Relaxed crystal structures

Ni2MoS5 (P63/mmc), relaxed in r2SCAN+rVV10:
{"group": "P6_3/mmc", "cell": {"a": 3.181, "c": 30.034}, "sites": [["Ni", "4f", "1/3", "2/3", 0.0569], ["Mo", "2b", 0, 0, 0.25], ["S", "2a", 0, 0, 0], ["S", "4e", 0, 0, 0.0962], ["S", "4f", "1/3", "2/3", 0.1983]]}

Ni2MoS5 (P-6m2), relaxed in r2SCAN+rVV10:
{"group": "P-6m2", "cell": {"a": 3.259, "c": 14.296}, "sites": [["S", "1c", "1/3", "2/3", 0], ["Ni", "2g", 0, 0, 0.098], ["S", "2i", "2/3", "1/3", 0.1812], ["S", "2g", 0, 0, 0.3931], ["Mo", "1f", "2/3", "1/3", 0.5]]}

Ni2MoS5 (P3m1), relaxed in r2SCAN+rVV10:
{"group": "P3m1", "cell": {"a": 6.482, "c": 28.804}, "sites": [["Ni", "1a", 0, 0, 0.001], ["Ni", "3d", 0.5006, 0.4994, 0], ["S", "1c", "2/3", "1/3", 0.957], ["S", "3d", 0.1677, 0.8323, 0.9581], ["S", "1b", "1/3", "2/3", 0.0437], ["S", "3d", 0.8265, 0.1735, 0.0437], ["Ni", "1c", "2/3", "1/3", 0.0973], ["Ni", "1b", "1/3", "2/3", 0.1191], ["S", "3d", 0.5102, 0.4898, 0.1458], ["S", "1a", 0, 0, 0.1509], ["Ni", "3d", 0.8339, 0.1661, 0.193], ["S", "3d", 0.1562, 0.8438, 0.2398], ["S", "1c", "2/3", "1/3", 0.2349], ["Ni", "1b", "1/3", "2/3", 0.2662], ["Ni", "1a", 0, 0, 0.289], ["Ni", "1c", "2/3", "1/3", 0.3095], ["S", "3d", 0.8428, 0.1572, 0.3376], ["S", "1b", "1/3", "2/3", 0.3412], ["Ni", "3d", 0.1678, 0.8322, 0.3835], ["S", "3d", 0.4858, 0.5142, 0.4311], ["S", "1a", 0, 0, 0.4249], ["Ni", "1c", "2/3", "1/3", 0.4496], ["S", "1c", "2/3", "1/3", 0.5295], ["S", "3d", 0.1659, 0.8341, 0.5305], ["Mo", "1a", 0, 0, 0.584], ["Mo", "3d", 0.4995, 0.5005, 0.5833], ["S", "1c", "2/3", "1/3", 0.6362], ["S", "3d", 0.1673, 0.8327, 0.637], ["S", "1a", 0, 0, 0.744], ["S", "3d", 0.5, 0.5, 0.744], ["Mo", "1c", "2/3", "1/3", 0.7973], ["Mo", "3d", 0.1667, 0.8333, 0.7973], ["S", "1a", 0, 0, 0.8506], ["S", "3d", 0.5001, 0.4999, 0.8506]]}

Ni2MoS5 (Pm), relaxed in r2SCAN+rVV10:
{"group": "Pm", "cell": {"a": 5.592, "b": 6.114, "c": 17.733, "beta": 87.42}, "sites": [["Ni", "2c", 0.25, 0.2505, 0], ["Ni", "2c", 0.7494, 0.2509, 0.0002], ["S", "1a", -0.0071, 0, 0.0461], ["S", "1b", 0.5063, 0.5, 0.9529], ["S", "2c", 0.4865, 0.1759, 0.0903], ["S", "2c", 0.012, 0.3238, 0.9105], ["Ni", "2c", 0.2053, 0.2494, 0.305], ["Ni", "2c", 0.706, 0.2494, 0.3049], ["S", "1a", -0.0512, 0, 0.3521], ["S", "1b", 0.4622, 0.5, 0.2589], ["S", "2c", 0.4431, 0.1761, 0.3945], ["S", "2c", -0.0314, 0.3241, 0.2148], ["Mo", "1a", 0.5606, 0, 0.6518], ["Mo", "1b", 0.5612, 0.5, 0.6515], ["Mo", "2c", 0.0604, 0.2501, 0.6526], ["S", "1a", 0.2404, 0, 0.5646], ["S", "1b", 0.2416, 0.5, 0.5636], ["S", "2c", 0.7443, 0.2499, 0.5635], ["S", "1a", 0.2178, 0, 0.741], ["S", "1b", 0.2198, 0.5, 0.74], ["S", "2c", 0.716, 0.2501, 0.7404]]}

Ni2S3 (Pmmn), relaxed in r2SCAN+rVV10:
{"group": "Pmmn", "origin": 1, "cell": {"a": 5.397, "b": 5.781, "c": 5.776}, "sites": [["Ni", "4c", 0.25, 0.25, 0], ["S", "2a", 0, 0, 0.1765], ["S", "4f", 0.1982, 0.5, 0.2767]]}

Ni2MoS5 (C2/m), relaxed in r2SCAN+rVV10:
{"group": "C2/m", "cell": {"a": 28.708, "b": 3.307, "c": 5.469, "beta": 90.08}, "sites": [["Ni", "2a", 0, 0, 0], ["Ni", "2c", 0, 0, 0.5], ["Ni", "4i", 0.3997, 0, 0.0002], ["Mo", "4i", 0.2104, 0, 0.9963], ["S", "4i", 0.066, 0, 0.219], ["S", "4i", 0.2703, 0, 0.2991], ["S", "4i", 0.467, 0, 0.2481], ["S", "4i", 0.6652, 0, 0.234], ["S", "4i", 0.8669, 0, 0.2143]]}

Ni2MoS5 (P3m1), relaxed in r2SCAN+rVV10:
{"group": "P3m1", "cell": {"a": 6.482, "c": 28.503}, "sites": [["Ni", "3d", 0.4983, 0.5017, 0], ["S", "3d", 0.8235, 0.1765, 0.0471], ["S", "1b", "1/3", "2/3", 0.043], ["Ni", "1a", 0, 0, 0.0745], ["Ni", "1c", "2/3", "1/3", 0.0967], ["Ni", "1b", "1/3", "2/3", 0.1178], ["S", "3d", 0.5097, 0.4903, 0.1461], ["S", "1a", 0, 0, 0.1501], ["Ni", "3d", 0.8344, 0.1656, 0.1927], ["S", "3d", 0.1525, 0.8475, 0.2407], ["S", "1c", "2/3", "1/3", 0.2346], ["Ni", "1b", "1/3", "2/3", 0.2594], ["S", "1b", "1/3", "2/3", 0.3401], ["S", "3d", 0.8326, 0.1674, 0.3412], ["Mo", "1c", "2/3", "1/3", 0.3953], ["Mo", "3d", 0.1662, 0.8338, 0.3946], ["S", "1b", "1/3", "2/3", 0.4481], ["S", "3d", 0.8339, 0.1661, 0.4488], ["S", "3d", 0.1798, 0.8202, 0.9528], ["S", "1c", "2/3", "1/3", 0.9585], ["Ni", "1a", 0, 0, 0.9336], ["Ni", "1c", "2/3", "1/3", 0.8834], ["S", "3d", 0.4892, 0.5108, 0.8612], ["S", "1a", 0, 0, 0.8575], ["Ni", "3d", 0.167, 0.833, 0.8155], ["S", "3d", 0.8456, 0.1544, 0.7678], ["S", "1b", "1/3", "2/3", 0.7734], ["Ni", "1c", "2/3", "1/3", 0.7458], ["S", "1c", "2/3", "1/3", 0.6652], ["S", "3d", 0.1672, 0.8328, 0.6646], ["Mo", "1b", "1/3", "2/3", 0.6105], ["Mo", "3d", 0.8338, 0.1662, 0.611], ["S", "1c", "2/3", "1/3", 0.5575], ["S", "3d", 0.1662, 0.8338, 0.5569]]}

Ni2MoS5 (Pmn21), relaxed in r2SCAN+rVV10:
{"group": "Pmn2_1", "cell": {"a": 3.317, "b": 69.07, "c": 5.616}, "sites": [["S", "2a", 0, 0.0052, 0.3832], ["Ni", "2a", 0, 0.0173, -0.0025], ["S", "2a", 0, 0.029, 0.6047], ["S", "2a", 0, 0.9606, 0.6043], ["Ni", "2a", 0, 0.9489, -0.0026], ["S", "2a", 0, 0.9367, 0.3837], ["S", "2a", 0, 0.0734, 0.3828], ["Ni", "2a", 0, 0.0859, -0.0021], ["S", "2a", 0, 0.0971, 0.606], ["S", "2a", 0, 0.892, 0.6045], ["Ni", "2a", 0, 0.8815, -0.0039], ["S", "2a", 0, 0.8676, 0.3802], ["S", "2a", 0, 0.1414, 0.385], ["Ni", "2a", 0, 0.1542, 0.013], ["Ni", "2a", 0, 0.8389, 0.03], ["S", "2a", 0, 0.1785, 0.7048], ["S", "2a", 0, 0.8227, 0.6798], ["Ni", "2a", 0, 0.1981, 0.0325], ["Ni", "2a", 0, 0.801, 0.0242], ["S", "2a", 0, 0.2187, 0.3649], ["S", "2a", 0, 0.7819, 0.3652], ["Ni", "2a", 0, 0.239, 0.0335], ["Ni", "2a", 0, 0.7608, 0.0331], ["S", "2a", 0, 0.2565, 0.7007], ["S", "2a", 0, 0.7434, 0.6969], ["S", "2a", 0, 0.3006, 0.0383], ["S", "2a", 0, 0.6994, 0.0381], ["Mo", "2a", 0, 0.3226, 0.7038], ["Mo", "2a", 0, 0.6773, 0.7037], ["S", "2a", 0, 0.3447, 0.0382], ["S", "2a", 0, 0.6553, 0.0383], ["S", "2a", 0, 0.3892, 0.6998], ["S", "2a", 0, 0.6108, 0.6998], ["Mo", "2a", 0, 0.4112, 0.0342], ["Mo", "2a", 0, 0.5888, 0.0342], ["S", "2a", 0, 0.4333, 0.6998], ["S", "2a", 0, 0.5667, 0.6998], ["S", "2a", 0, 0.4779, 0.038], ["S", "2a", 0, 0.5221, 0.038], ["Mo", "2a", 0, 0.5, 0.7035]]}

Ni2MoS5 (P21/m), relaxed in r2SCAN+rVV10:
{"group": "P2_1/m", "cell": {"a": 5.629, "b": 3.27, "c": 28.397, "beta": 90.24}, "sites": [["Ni", "2e", 0.2673, 0.25, 0.9955], ["S", "2e", 0.5771, 0.25, 0.0485], ["S", "2e", 0.9121, 0.25, 0.9565], ["Ni", "2e", 0.2418, 0.25, 0.0937], ["S", "2e", 0.9093, 0.25, 0.1425], ["S", "2e", 0.5952, 0.25, 0.8556], ["Ni", "2e", 0.2346, 0.25, 0.19], ["Ni", "2e", 0.2505, 0.25, 0.8136], ["S", "2e", 0.5806, 0.25, 0.2293], ["S", "2e", 0.9279, 0.25, 0.7679], ["S", "2e", 0.9131, 0.25, 0.3381], ["S", "2e", 0.5872, 0.25, 0.6621], ["Mo", "2e", 0.5804, 0.25, 0.3918], ["Mo", "2e", 0.9195, 0.25, 0.6081], ["S", "2e", 0.9151, 0.25, 0.4457], ["S", "2e", 0.5846, 0.25, 0.5543]]}

Ni2S3 (Pmn21), relaxed in r2SCAN+rVV10:
{"group": "Pmn2_1", "cell": {"a": 3.514, "b": 36.292, "c": 5.842}, "sites": [["S", "2a", 0, 0.009, 0.3842], ["Ni", "2a", 0, 0.032, 0.9965], ["S", "2a", 0, 0.0544, 0.601], ["S", "2a", 0, 0.9277, 0.6006], ["Ni", "2a", 0, 0.9054, 0.9964], ["S", "2a", 0, 0.8822, 0.3845], ["S", "2a", 0, 0.1354, 0.3832], ["Ni", "2a", 0, 0.1591, 0.9952], ["S", "2a", 0, 0.1805, 0.6025], ["S", "2a", 0, 0.8007, 0.5993], ["Ni", "2a", 0, 0.7808, 0.9937], ["S", "2a", 0, 0.7538, 0.3859], ["S", "2a", 0, 0.2603, 0.3787], ["Ni", "2a", 0, 0.2851, 0.0186], ["Ni", "2a", 0, 0.7045, 0.0209], ["S", "2a", 0, 0.3278, 0.7047], ["S", "2a", 0, 0.6722, 0.6838], ["Ni", "2a", 0, 0.3645, 0.0313], ["Ni", "2a", 0, 0.634, 0.0287], ["S", "2a", 0, 0.4017, 0.3655], ["S", "2a", 0, 0.5981, 0.3655], ["Ni", "2a", 0, 0.4407, 0.0287], ["Ni", "2a", 0, 0.5588, 0.03], ["S", "2a", 0, 0.4719, 0.6917], ["S", "2a", 0, 0.5284, 0.6915]]}

Ni2MoS5 (P2/m), relaxed in r2SCAN+rVV10:
{"group": "P2/m", "cell": {"a": 6.132, "b": 3.23, "c": 27.115, "beta": 90.79}, "sites": [["Ni", "1a", 0, 0, 0], ["Ni", "1h", 0.5, 0.5, 0.5], ["Ni", "2m", 0.1103, 0, 0.5979], ["Ni", "2m", 0.2975, 0, 0.3992], ["Ni", "2n", 0.3416, 0.5, 0.269], ["Mo", "2m", 0.2387, 0, 0.1869], ["Mo", "2n", 0.1132, 0.5, 0.0906], ["S", "2m", 0.0989, 0, 0.2691], ["S", "2m", 0.1656, 0, 0.9293], ["S", "2m", 0.3043, 0, 0.0417], ["S", "2m", 0.407, 0, 0.5486], ["S", "2m", 0.4487, 0, 0.7581], ["S", "2n", 0.0451, 0.5, 0.8291], ["S", "2n", 0.0962, 0.5, 0.4384], ["S", "2n", 0.2289, 0.5, 0.6485], ["S", "2n", 0.4268, 0.5, 0.3505], ["S", "2n", 0.4398, 0.5, 0.1398]]}
